Relaxed structures from a DFT study of O on C's site at the Si core of the basal 30° Shockley partial in SiC (P63mc)

They can include metastable forms and reference structures, such as a clean host or a free molecule. Learned potentials proposed many of the starting structures, and made any amorphous part.

The defect in the perfect supercell (C447OSi448, charge +2), relaxed in r2SCAN:
896
Lattice="18.6574 -20.1532 -1.5388 18.6574 20.1532 1.5388 0 0 12.3107" pbc="T T T"
Si 17.753 -17.626 0
C 17.77 -15.745 0
Si 15.987 -15.111 0
Si 21.324 -15.11 0
C 15.993 -13.229 0
C 21.322 -13.23 0
Si 14.213 -12.594 0
Si 19.546 -12.593 0
Si 24.879 -12.594 0
C 14.215 -10.702 0
C 19.546 -10.703 0
C 24.876 -10.702 0
Si 10.661 -10.078 0
Si 15.992 -10.076 0
Si 21.323 -10.076 0
Si 26.654 -10.077 0
C 10.661 -8.189 0
C 15.992 -8.19 0
C 21.323 -8.19 0
C 26.653 -8.189 0
Si 7.11 -7.56 0
Si 12.439 -7.558 0
Si 17.769 -7.557 0
Si 23.099 -7.557 0
Si 28.429 -7.559 0
C 7.106 -5.662 0
C 12.438 -5.664 0
C 17.768 -5.664 0
C 23.099 -5.664 0
C 28.43 -5.663 0
Si 5.335 -5.045 -0.003
Si 10.663 -5.04 0
Si 15.992 -5.039 0
Si 21.322 -5.039 0
Si 26.651 -5.04 0
Si 31.979 -5.043 0
C 10.66 -3.151 0
C 15.991 -3.151 0
C 21.323 -3.151 0
C 26.654 -3.151 0
C 31.984 -3.151 0
C 5.327 -3.15 0.001
Si 3.562 -2.53 -0.012
Si 8.888 -2.521 0
Si 14.216 -2.52 0
Si 19.545 -2.52 0
Si 24.875 -2.52 0
Si 30.202 -2.521 0
C 3.532 -0.63 0.003
C 8.882 -0.625 0
C 14.214 -0.625 0
C 19.546 -0.625 0
C 24.877 -0.625 0
C 30.209 -0.625 0.001
C 35.552 -0.63 0.017
Si 5.348 0.004 0
Si 10.665 -0.001 0
Si 15.993 -0.001 0
Si 21.322 -0.001 0
Si 26.651 -0.001 0
Si 31.977 0.001 0
C 18.667 -18.28 1.524
C 15.103 -15.741 1.539
C 20.434 -15.745 1.538
Si 18.658 -15.11 1.538
C 13.327 -13.228 1.539
C 18.658 -13.23 1.538
C 23.987 -13.229 1.538
Si 16.879 -12.594 1.539
Si 22.213 -12.593 1.539
C 11.55 -10.702 1.539
C 16.881 -10.703 1.539
C 22.211 -10.703 1.538
Si 13.326 -10.077 1.539
Si 18.657 -10.076 1.539
Si 23.989 -10.076 1.539
C 7.996 -8.188 1.539
C 13.327 -8.19 1.539
C 18.657 -8.19 1.539
C 23.988 -8.19 1.539
C 29.318 -8.189 1.539
Si 9.774 -7.559 1.539
Si 15.104 -7.558 1.539
Si 20.434 -7.557 1.539
Si 25.764 -7.558 1.539
C 9.772 -5.663 1.539
C 15.103 -5.664 1.539
C 20.434 -5.664 1.539
C 25.765 -5.664 1.539
C 31.095 -5.663 1.539
Si 7.999 -5.042 1.539
Si 13.327 -5.04 1.539
Si 18.657 -5.039 1.539
Si 23.987 -5.039 1.539
Si 29.315 -5.041 1.539
C 7.994 -3.151 1.539
C 13.326 -3.151 1.539
C 18.657 -3.151 1.539
C 23.988 -3.151 1.539
C 29.319 -3.151 1.539
Si 6.225 -2.523 1.539
Si 11.552 -2.52 1.539
Si 16.881 -2.52 1.539
Si 22.21 -2.52 1.539
Si 27.539 -2.52 1.539
Si 32.862 -2.523 1.539
O 0.886 -0.621 1.539
C 6.215 -0.626 1.539
C 11.548 -0.625 1.539
C 16.88 -0.625 1.539
C 22.211 -0.625 1.539
C 27.543 -0.625 1.539
C 32.876 -0.626 1.539
Si 2.779 0.037 1.539
Si 8.004 0 1.539
Si 13.328 -0.001 1.539
Si 18.657 -0.001 1.539
Si 23.987 -0.001 1.539
Si 29.315 0 1.539
Si 34.632 0.011 1.539
C 2.648 1.873 1.539
C 7.995 1.887 1.539
C 13.326 1.887 1.539
C 18.657 1.888 1.539
C 23.988 1.888 1.539
C 29.319 1.887 1.539
C 34.648 1.888 1.539
Si 4.459 2.525 1.539
Si 9.777 2.52 1.539
Si 15.105 2.518 1.539
Si 20.434 2.518 1.539
Si 25.763 2.519 1.539
Si 31.09 2.522 1.539
C 4.438 4.409 1.539
C 9.772 4.413 1.539
C 15.103 4.414 1.539
C 20.434 4.414 1.539
C 25.765 4.413 1.539
C 31.095 4.413 1.539
Si 7.999 5.04 1.539
Si 13.328 5.037 1.539
Si 18.657 5.036 1.539
Si 23.987 5.036 1.539
Si 29.315 5.039 1.539
C 7.996 6.926 1.539
C 13.327 6.926 1.539
C 18.657 6.927 1.539
C 23.988 6.926 1.539
C 29.319 6.926 1.539
Si 11.551 7.557 1.539
Si 16.88 7.555 1.539
Si 22.211 7.555 1.539
Si 27.541 7.557 1.539
C 11.55 9.452 1.539
C 16.88 9.453 1.539
C 22.211 9.453 1.539
C 27.542 9.452 1.539
Si 13.326 10.073 1.539
Si 18.657 10.07 1.539
Si 23.989 10.073 1.539
C 13.326 11.965 1.539
C 18.657 11.966 1.539
C 23.988 11.966 1.539
Si 15.101 12.591 1.538
Si 20.435 12.586 1.538
C 15.103 14.491 1.539
C 20.434 14.492 1.538
Si 18.657 15.091 1.538
C 18.66 17.023 1.542
Si 16.865 17.623 1.54
Si 20.442 -17.625 1.551
Si 17.76 -17.628 3.09
C 17.772 -15.745 3.074
Si 15.988 -15.112 3.077
Si 21.326 -15.111 3.08
C 15.993 -13.229 3.078
C 21.322 -13.229 3.077
Si 14.213 -12.595 3.078
Si 19.546 -12.593 3.078
Si 24.878 -12.594 3.078
C 14.215 -10.703 3.078
C 19.546 -10.703 3.077
C 24.876 -10.702 3.077
Si 10.661 -10.078 3.078
Si 15.992 -10.076 3.078
Si 21.323 -10.076 3.078
Si 26.654 -10.077 3.078
C 10.661 -8.189 3.078
C 15.992 -8.19 3.078
C 21.323 -8.19 3.077
C 26.653 -8.189 3.078
Si 7.11 -7.561 3.078
Si 12.439 -7.558 3.078
Si 17.769 -7.557 3.078
Si 23.099 -7.557 3.078
Si 28.429 -7.559 3.078
C 7.106 -5.662 3.078
C 12.438 -5.664 3.078
C 17.769 -5.664 3.077
C 23.099 -5.664 3.078
C 28.43 -5.663 3.078
Si 5.335 -5.045 3.081
Si 10.663 -5.04 3.078
Si 15.992 -5.039 3.078
Si 21.322 -5.039 3.077
Si 26.651 -5.04 3.078
Si 31.979 -5.043 3.078
C 10.66 -3.151 3.078
C 15.991 -3.151 3.078
C 21.323 -3.151 3.077
C 26.654 -3.151 3.078
C 31.984 -3.151 3.078
C 5.327 -3.15 3.077
Si 3.562 -2.531 3.09
Si 8.888 -2.521 3.078
Si 14.216 -2.52 3.078
Si 19.545 -2.52 3.077
Si 24.875 -2.52 3.077
Si 30.202 -2.521 3.078
C 3.532 -0.63 3.075
C 8.882 -0.625 3.078
C 14.214 -0.625 3.078
C 19.546 -0.625 3.077
C 24.877 -0.625 3.077
C 30.209 -0.625 3.077
C 35.552 -0.63 3.062
Si 5.348 0.004 3.078
Si 10.665 -0.001 3.078
Si 15.993 -0.001 3.078
Si 21.322 -0.001 3.078
Si 26.651 -0.001 3.078
Si 31.977 0.001 3.078
C 5.328 1.886 3.078
C 10.66 1.887 3.078
C 15.992 1.887 3.078
C 21.323 1.888 3.077
C 26.654 1.888 3.078
C 31.984 1.887 3.078
Si 7.115 2.522 3.078
Si 12.441 2.519 3.078
Si 17.769 2.518 3.078
Si 23.099 2.518 3.078
Si 28.427 2.52 3.078
Si 33.751 2.525 3.08
C 7.106 4.413 3.078
C 12.438 4.413 3.078
C 17.769 4.414 3.078
C 23.099 4.414 3.078
C 28.43 4.413 3.078
Si 5.334 5.041 3.08
Si 10.663 5.038 3.078
Si 15.992 5.036 3.078
Si 21.322 5.036 3.078
Si 26.651 5.037 3.078
Si 31.979 5.041 3.078
C 10.661 6.926 3.078
C 15.992 6.927 3.078
C 21.323 6.927 3.078
C 26.653 6.926 3.078
Si 8.886 7.558 3.078
Si 14.215 7.555 3.078
Si 19.546 7.554 3.078
Si 24.876 7.556 3.078
Si 30.205 7.558 3.078
C 8.884 9.451 3.078
C 14.215 9.452 3.078
C 19.546 9.453 3.078
C 24.876 9.452 3.078
Si 10.661 10.075 3.078
Si 15.991 10.072 3.078
Si 21.323 10.07 3.078
Si 26.654 10.074 3.078
C 15.992 11.965 3.078
C 21.323 11.966 3.078
Si 12.436 12.593 3.078
Si 17.767 12.586 3.078
Si 23.101 12.59 3.078
C 17.768 14.492 3.078
C 23.098 14.496 3.078
Si 15.984 15.105 3.078
Si 21.324 15.091 3.078
C 15.991 17.003 3.078
C 21.318 17.023 3.078
Si 19.546 17.5 3.078
Si 37.259 0.036 3.174
C 18.66 -18.268 4.616
Si 20.437 -17.627 4.622
C 15.105 -15.741 4.616
C 20.435 -15.74 4.617
Si 18.659 -15.112 4.618
C 13.327 -13.228 4.617
C 18.657 -13.23 4.616
C 23.988 -13.227 4.616
Si 16.879 -12.594 4.617
Si 22.213 -12.593 4.617
C 11.55 -10.702 4.616
C 16.88 -10.703 4.616
C 22.211 -10.702 4.616
Si 13.326 -10.077 4.617
Si 18.657 -10.076 4.617
Si 23.988 -10.076 4.616
C 7.996 -8.189 4.616
C 13.326 -8.19 4.617
C 18.657 -8.19 4.616
C 23.988 -8.19 4.616
C 29.319 -8.189 4.616
Si 9.774 -7.559 4.617
Si 15.104 -7.558 4.617
Si 20.434 -7.557 4.616
Si 25.764 -7.558 4.616
C 9.772 -5.663 4.616
C 15.103 -5.664 4.616
C 20.434 -5.664 4.616
C 25.765 -5.664 4.617
C 31.096 -5.663 4.617
Si 7.999 -5.042 4.617
Si 13.327 -5.04 4.617
Si 18.657 -5.039 4.616
Si 23.987 -5.039 4.616
Si 29.316 -5.041 4.617
C 7.994 -3.151 4.616
C 13.326 -3.151 4.616
C 18.657 -3.151 4.616
C 23.988 -3.151 4.616
C 29.319 -3.151 4.617
Si 6.224 -2.523 4.619
Si 11.551 -2.52 4.617
Si 16.881 -2.52 4.616
Si 22.21 -2.52 4.616
Si 27.539 -2.52 4.617
Si 32.866 -2.523 4.616
C 0.896 -0.63 4.599
C 6.212 -0.627 4.616
C 11.548 -0.625 4.617
C 16.88 -0.625 4.616
C 22.211 -0.625 4.616
C 27.543 -0.625 4.616
C 32.878 -0.627 4.612
Si 2.674 0.012 4.629
Si 8 0 4.616
Si 13.328 -0.001 4.617
Si 18.657 -0.001 4.616
Si 23.987 -0.001 4.616
Si 29.316 -0.001 4.617
Si 34.639 0.004 4.628
C 2.667 1.888 4.619
C 7.994 1.887 4.617
C 13.326 1.887 4.617
C 18.657 1.888 4.616
C 23.988 1.888 4.616
C 29.319 1.887 4.617
C 34.651 1.886 4.615
Si 4.45 2.526 4.621
Si 9.777 2.52 4.617
Si 15.104 2.518 4.616
Si 20.434 2.518 4.616
Si 25.763 2.519 4.617
Si 31.09 2.521 4.617
C 4.442 4.413 4.617
C 9.772 4.413 4.616
C 15.103 4.414 4.616
C 20.434 4.414 4.616
C 25.765 4.413 4.617
C 31.096 4.413 4.617
Si 7.999 5.04 4.617
Si 13.328 5.037 4.617
Si 18.657 5.036 4.616
Si 23.987 5.036 4.616
Si 29.315 5.039 4.617
C 7.996 6.926 4.616
C 13.327 6.926 4.617
C 18.657 6.927 4.616
C 23.988 6.926 4.616
C 29.319 6.926 4.617
Si 11.551 7.557 4.617
Si 16.88 7.555 4.617
Si 22.211 7.555 4.616
Si 27.541 7.557 4.617
C 11.55 9.452 4.617
C 16.88 9.453 4.617
C 22.211 9.453 4.617
C 27.542 9.452 4.617
Si 13.326 10.073 4.617
Si 18.657 10.07 4.617
Si 23.989 10.073 4.616
C 13.326 11.965 4.617
C 18.657 11.966 4.617
C 23.987 11.966 4.616
Si 15.101 12.591 4.617
Si 20.435 12.586 4.618
C 15.103 14.491 4.617
C 20.434 14.492 4.617
Si 18.657 15.091 4.617
C 18.66 17.023 4.614
Si 16.865 17.623 4.616
Si 17.764 -17.629 6.156
C 17.77 -15.741 6.156
Si 15.99 -15.112 6.156
Si 21.327 -15.11 6.155
C 15.992 -13.228 6.155
C 21.322 -13.228 6.155
Si 14.213 -12.594 6.155
Si 19.546 -12.594 6.155
Si 24.878 -12.594 6.155
C 14.215 -10.702 6.155
C 19.545 -10.703 6.155
C 24.876 -10.702 6.155
Si 10.661 -10.078 6.155
Si 15.991 -10.076 6.155
Si 21.323 -10.076 6.155
Si 26.654 -10.077 6.155
C 10.661 -8.189 6.155
C 15.992 -8.19 6.155
C 21.323 -8.19 6.155
C 26.653 -8.189 6.155
Si 7.109 -7.561 6.156
Si 12.439 -7.558 6.155
Si 17.769 -7.557 6.155
Si 23.099 -7.557 6.155
Si 28.429 -7.559 6.155
C 7.107 -5.663 6.155
C 12.438 -5.664 6.155
C 17.768 -5.664 6.155
C 23.1 -5.664 6.155
C 28.431 -5.663 6.155
Si 5.335 -5.044 6.157
Si 10.663 -5.04 6.155
Si 15.992 -5.039 6.155
Si 21.322 -5.039 6.155
Si 26.652 -5.04 6.155
Si 31.981 -5.042 6.155
C 5.33 -3.151 6.156
C 10.66 -3.151 6.155
C 15.991 -3.151 6.155
C 21.323 -3.151 6.155
C 26.654 -3.151 6.155
C 31.986 -3.151 6.155
Si 3.561 -2.523 6.16
Si 8.887 -2.521 6.156
Si 14.216 -2.52 6.155
Si 19.545 -2.52 6.155
Si 24.875 -2.52 6.155
Si 30.204 -2.521 6.155
C 3.552 -0.626 6.155
C 8.88 -0.625 6.155
C 14.214 -0.625 6.155
C 19.546 -0.625 6.155
C 24.878 -0.625 6.155
C 30.211 -0.625 6.154
C 35.541 -0.626 6.155
Si 5.335 0.002 6.158
Si 10.663 -0.001 6.155
Si 15.992 -0.002 6.155
Si 21.322 -0.001 6.155
Si 26.652 -0.001 6.155
Si 31.981 0 6.156
Si 37.306 0.005 6.168
C 5.331 1.887 6.156
C 10.66 1.887 6.155
C 15.991 1.887 6.155
C 21.323 1.888 6.155
C 26.654 1.887 6.155
C 31.985 1.887 6.155
Si 7.113 2.522 6.156
Si 12.44 2.519 6.155
Si 17.769 2.518 6.155
Si 23.099 2.518 6.155
Si 28.427 2.519 6.156
Si 33.755 2.523 6.158
C 7.107 4.413 6.155
C 12.438 4.413 6.155
C 17.768 4.414 6.155
C 23.099 4.414 6.155
C 28.431 4.413 6.156
Si 5.335 5.042 6.157
Si 10.663 5.038 6.155
Si 15.992 5.036 6.155
Si 21.322 5.036 6.155
Si 26.651 5.037 6.155
Si 31.981 5.04 6.155
C 10.661 6.926 6.155
C 15.992 6.927 6.155
C 21.323 6.927 6.155
C 26.653 6.926 6.155
Si 8.886 7.558 6.155
Si 14.215 7.556 6.155
Si 19.546 7.555 6.155
Si 24.876 7.556 6.155
Si 30.205 7.558 6.155
C 8.884 9.452 6.155
C 14.215 9.453 6.155
C 19.546 9.453 6.155
C 24.876 9.452 6.155
Si 10.661 10.075 6.155
Si 15.991 10.072 6.156
Si 21.323 10.071 6.156
Si 26.654 10.074 6.155
C 15.992 11.966 6.155
C 21.323 11.965 6.156
Si 12.436 12.593 6.156
Si 17.768 12.589 6.156
Si 23.102 12.59 6.156
C 17.77 14.496 6.155
C 23.1 14.49 6.156
Si 15.987 15.109 6.156
Si 21.327 15.104 6.16
C 15.995 17.004 6.154
C 21.323 17.003 6.157
Si 19.555 17.622 6.167
C 18.66 -18.268 7.696
Si 20.437 -17.627 7.69
C 15.105 -15.741 7.695
C 20.435 -15.74 7.694
Si 18.659 -15.112 7.693
C 13.327 -13.228 7.694
C 18.657 -13.23 7.695
C 23.988 -13.227 7.694
Si 16.879 -12.594 7.694
Si 22.213 -12.593 7.694
C 11.55 -10.702 7.694
C 16.88 -10.703 7.694
C 22.211 -10.702 7.694
Si 13.326 -10.077 7.694
Si 18.657 -10.076 7.694
Si 23.988 -10.076 7.694
C 7.996 -8.189 7.694
C 13.326 -8.19 7.694
C 18.657 -8.19 7.694
C 23.988 -8.19 7.694
C 29.319 -8.189 7.694
Si 9.774 -7.559 7.694
Si 15.104 -7.557 7.694
Si 20.434 -7.557 7.694
Si 25.764 -7.558 7.694
C 9.772 -5.664 7.694
C 15.103 -5.664 7.694
C 20.434 -5.664 7.694
C 25.765 -5.664 7.694
C 31.097 -5.663 7.694
Si 7.999 -5.042 7.694
Si 13.327 -5.04 7.694
Si 18.657 -5.039 7.694
Si 23.987 -5.039 7.694
Si 29.316 -5.041 7.694
C 7.995 -3.151 7.694
C 13.325 -3.151 7.694
C 18.657 -3.151 7.694
C 23.988 -3.151 7.694
C 29.32 -3.151 7.694
Si 6.224 -2.522 7.694
Si 11.551 -2.52 7.694
Si 16.88 -2.52 7.694
Si 22.21 -2.52 7.694
Si 27.54 -2.52 7.694
Si 32.869 -2.521 7.694
C 0.893 -0.628 7.695
C 6.216 -0.626 7.695
C 11.547 -0.625 7.694
C 16.88 -0.625 7.694
C 22.212 -0.625 7.694
C 27.544 -0.625 7.694
C 32.875 -0.626 7.694
Si 2.67 0.003 7.695
Si 7.999 0 7.694
Si 13.328 -0.001 7.694
Si 18.657 -0.001 7.694
Si 23.987 -0.001 7.694
Si 29.317 -0.001 7.694
Si 34.642 0.001 7.695
C 2.667 1.887 7.694
C 7.995 1.887 7.694
C 13.326 1.887 7.694
C 18.657 1.888 7.694
C 23.988 1.888 7.694
C 29.32 1.887 7.694
C 34.651 1.886 7.695
Si 4.447 2.524 7.694
Si 9.776 2.52 7.694
Si 15.104 2.518 7.694
Si 20.434 2.518 7.694
Si 25.763 2.519 7.694
Si 31.092 2.52 7.694
C 4.443 4.414 7.694
C 9.773 4.413 7.694
C 15.103 4.413 7.694
C 20.434 4.414 7.694
C 25.765 4.414 7.694
C 31.097 4.413 7.694
Si 7.999 5.04 7.694
Si 13.328 5.037 7.694
Si 18.657 5.036 7.694
Si 23.987 5.036 7.694
Si 29.316 5.038 7.694
C 7.996 6.926 7.694
C 13.326 6.926 7.694
C 18.657 6.927 7.694
C 23.988 6.926 7.694
C 29.319 6.926 7.694
Si 11.55 7.557 7.694
Si 16.88 7.555 7.694
Si 22.211 7.555 7.694
Si 27.541 7.557 7.694
C 11.55 9.452 7.694
C 16.88 9.453 7.694
C 22.211 9.452 7.694
C 27.542 9.452 7.694
Si 13.326 10.074 7.694
Si 18.657 10.072 7.694
Si 23.989 10.072 7.694
C 13.327 11.965 7.694
C 18.657 11.967 7.694
C 23.988 11.964 7.694
Si 15.102 12.592 7.695
Si 20.435 12.589 7.695
C 15.105 14.491 7.694
C 20.435 14.49 7.695
Si 18.659 15.107 7.697
C 18.659 17.004 7.693
Si 16.878 17.63 7.696
Si 17.76 -17.629 9.222
C 17.772 -15.745 9.237
Si 15.988 -15.112 9.234
Si 21.326 -15.11 9.231
C 15.993 -13.23 9.233
C 21.322 -13.229 9.234
Si 14.213 -12.595 9.233
Si 19.546 -12.593 9.233
Si 24.878 -12.594 9.233
C 14.215 -10.703 9.233
C 19.546 -10.703 9.233
C 24.876 -10.702 9.233
Si 10.661 -10.078 9.233
Si 15.991 -10.076 9.233
Si 21.323 -10.076 9.233
Si 26.654 -10.077 9.233
C 10.661 -8.189 9.233
C 15.992 -8.19 9.233
C 21.323 -8.19 9.233
C 26.653 -8.189 9.233
Si 7.109 -7.561 9.233
Si 12.439 -7.558 9.233
Si 17.769 -7.557 9.233
Si 23.099 -7.557 9.233
Si 28.429 -7.559 9.233
C 7.107 -5.663 9.233
C 12.438 -5.664 9.233
C 17.768 -5.664 9.233
C 23.099 -5.664 9.233
C 28.431 -5.663 9.233
Si 5.335 -5.044 9.232
Si 10.663 -5.04 9.233
Si 15.992 -5.039 9.233
Si 21.322 -5.039 9.233
Si 26.652 -5.04 9.233
Si 31.981 -5.042 9.233
C 5.33 -3.151 9.233
C 10.66 -3.151 9.233
C 15.991 -3.151 9.233
C 21.323 -3.151 9.233
C 26.654 -3.151 9.233
C 31.986 -3.151 9.234
Si 3.561 -2.523 9.229
Si 8.887 -2.521 9.233
Si 14.216 -2.52 9.233
Si 19.545 -2.52 9.233
Si 24.875 -2.52 9.233
Si 30.204 -2.521 9.233
C 3.552 -0.626 9.235
C 8.88 -0.625 9.234
C 14.214 -0.625 9.233
C 19.546 -0.625 9.233
C 24.878 -0.625 9.233
C 30.211 -0.625 9.234
C 35.541 -0.626 9.235
Si 5.335 0.002 9.231
Si 10.663 -0.001 9.233
Si 15.992 -0.002 9.233
Si 21.322 -0.001 9.233
Si 26.652 -0.001 9.233
Si 31.981 0 9.232
Si 37.306 0.005 9.222
C 5.331 1.887 9.233
C 10.66 1.887 9.233
C 15.991 1.887 9.233
C 21.323 1.888 9.233
C 26.654 1.887 9.233
C 31.985 1.887 9.234
Si 7.113 2.522 9.232
Si 12.44 2.519 9.233
Si 17.769 2.518 9.233
Si 23.099 2.518 9.233
Si 28.427 2.519 9.233
Si 33.755 2.523 9.231
C 7.107 4.413 9.233
C 12.438 4.413 9.233
C 17.768 4.414 9.233
C 23.099 4.414 9.233
C 28.431 4.413 9.233
Si 5.335 5.042 9.232
Si 10.663 5.038 9.233
Si 15.992 5.036 9.233
Si 21.322 5.036 9.233
Si 26.651 5.037 9.233
Si 31.981 5.04 9.233
C 10.661 6.926 9.233
C 15.992 6.927 9.233
C 21.323 6.927 9.233
C 26.653 6.926 9.233
Si 8.886 7.558 9.233
Si 14.215 7.556 9.233
Si 19.546 7.555 9.233
Si 24.876 7.556 9.233
Si 30.205 7.558 9.233
C 8.884 9.452 9.233
C 14.215 9.452 9.233
C 19.546 9.453 9.233
C 24.876 9.452 9.233
Si 10.661 10.075 9.233
Si 15.991 10.073 9.233
Si 21.323 10.072 9.233
Si 26.654 10.074 9.233
C 15.992 11.966 9.233
C 21.323 11.965 9.233
Si 12.437 12.593 9.233
Si 17.767 12.591 9.233
Si 23.101 12.591 9.233
C 17.77 14.492 9.233
C 23.1 14.489 9.233
Si 15.99 15.11 9.233
Si 21.327 15.107 9.233
C 15.994 17.003 9.233
C 21.323 17.002 9.233
Si 19.55 17.627 9.233
C 18.667 -18.28 10.787
Si 20.442 -17.625 10.76
C 15.103 -15.74 10.772
C 20.434 -15.745 10.773
Si 18.658 -15.11 10.773
C 13.327 -13.228 10.772
C 18.658 -13.23 10.772
C 23.987 -13.229 10.773
Si 16.879 -12.594 10.772
Si 22.213 -12.593 10.772
C 11.55 -10.702 10.772
C 16.881 -10.703 10.772
C 22.211 -10.703 10.772
Si 13.326 -10.077 10.772
Si 18.657 -10.076 10.772
Si 23.989 -10.076 10.772
C 7.996 -8.189 10.772
C 13.326 -8.19 10.772
C 18.657 -8.19 10.772
C 23.988 -8.19 10.772
C 29.319 -8.189 10.772
Si 9.774 -7.559 10.772
Si 15.104 -7.558 10.772
Si 20.434 -7.557 10.772
Si 25.764 -7.558 10.772
C 9.772 -5.663 10.772
C 15.103 -5.664 10.772
C 20.434 -5.664 10.772
C 25.765 -5.664 10.772
C 31.096 -5.663 10.772
Si 7.999 -5.042 10.771
Si 13.327 -5.04 10.772
Si 18.657 -5.039 10.772
Si 23.987 -5.039 10.771
Si 29.316 -5.041 10.772
C 7.994 -3.151 10.773
C 13.326 -3.151 10.772
C 18.657 -3.151 10.772
C 23.988 -3.151 10.771
C 29.319 -3.151 10.772
Si 6.224 -2.523 10.77
Si 11.551 -2.52 10.772
Si 16.881 -2.52 10.772
Si 22.21 -2.52 10.771
Si 27.539 -2.52 10.772
Si 32.867 -2.523 10.772
C 0.896 -0.63 10.79
C 6.212 -0.627 10.773
C 11.548 -0.625 10.772
C 16.88 -0.625 10.772
C 22.211 -0.625 10.771
C 27.543 -0.625 10.772
C 32.878 -0.627 10.777
Si 2.674 0.012 10.76
Si 8 0 10.773
Si 13.328 -0.001 10.772
Si 18.657 -0.001 10.772
Si 23.987 -0.001 10.771
Si 29.316 -0.001 10.772
Si 34.639 0.004 10.761
C 2.667 1.888 10.77
C 7.994 1.887 10.772
C 13.326 1.887 10.772
C 18.657 1.888 10.772
C 23.988 1.888 10.772
C 29.319 1.887 10.772
C 34.651 1.886 10.774
Si 4.45 2.526 10.768
Si 9.777 2.52 10.772
Si 15.104 2.518 10.772
Si 20.434 2.518 10.772
Si 25.763 2.519 10.772
Si 31.09 2.521 10.771
C 4.442 4.413 10.771
C 9.772 4.413 10.772
C 15.103 4.414 10.772
C 20.434 4.414 10.772
C 25.765 4.414 10.772
C 31.096 4.413 10.772
Si 7.999 5.04 10.771
Si 13.328 5.037 10.772
Si 18.657 5.036 10.772
Si 23.987 5.036 10.772
Si 29.316 5.039 10.772
C 7.996 6.926 10.772
C 13.327 6.926 10.772
C 18.657 6.927 10.772
C 23.988 6.926 10.772
C 29.319 6.926 10.772
Si 11.551 7.557 10.772
Si 16.88 7.555 10.772
Si 22.211 7.555 10.772
Si 27.541 7.557 10.772
C 11.55 9.452 10.772
C 16.88 9.453 10.772
C 22.211 9.452 10.772
C 27.542 9.452 10.772
Si 13.326 10.074 10.772
Si 18.657 10.072 10.772
Si 23.989 10.072 10.772
C 13.327 11.965 10.772
C 18.657 11.967 10.772
C 23.988 11.964 10.772
Si 15.102 12.592 10.771
Si 20.435 12.589 10.771
C 15.105 14.491 10.772
C 20.435 14.49 10.772
Si 18.659 15.107 10.77
C 18.659 17.004 10.774
Si 16.878 17.63 10.771
Si 37.258 0.036 12.216
C 5.328 1.886 12.311
C 10.66 1.887 12.311
C 15.992 1.887 12.311
C 21.323 1.888 12.31
C 26.654 1.888 12.311
C 31.984 1.887 12.311
Si 7.115 2.522 12.31
Si 12.44 2.519 12.311
Si 17.769 2.518 12.31
Si 23.099 2.518 12.31
Si 28.427 2.52 12.311
Si 33.751 2.525 12.309
C 7.106 4.413 12.311
C 12.438 4.413 12.311
C 17.769 4.414 12.31
C 23.099 4.414 12.31
C 28.43 4.413 12.311
Si 5.334 5.041 12.309
Si 10.663 5.038 12.311
Si 15.992 5.036 12.311
Si 21.322 5.036 12.31
Si 26.651 5.037 12.311
Si 31.979 5.041 12.311
C 10.661 6.926 12.311
C 15.992 6.927 12.311
C 21.323 6.927 12.311
C 26.653 6.926 12.311
Si 8.886 7.558 12.311
Si 14.215 7.556 12.311
Si 19.546 7.555 12.31
Si 24.876 7.556 12.311
Si 30.205 7.558 12.311
C 8.884 9.451 12.311
C 14.215 9.453 12.311
C 19.546 9.453 12.311
C 24.876 9.452 12.311
Si 10.661 10.075 12.311
Si 15.991 10.072 12.31
Si 21.323 10.071 12.31
Si 26.654 10.074 12.311
C 15.993 11.966 12.311
C 21.323 11.965 12.311
Si 12.436 12.593 12.31
Si 17.768 12.589 12.311
Si 23.102 12.59 12.31
C 17.77 14.496 12.312
C 23.1 14.49 12.311
Si 15.987 15.108 12.311
Si 21.327 15.104 12.306
C 15.995 17.004 12.312
C 21.323 17.003 12.31
Si 19.554 17.623 12.3
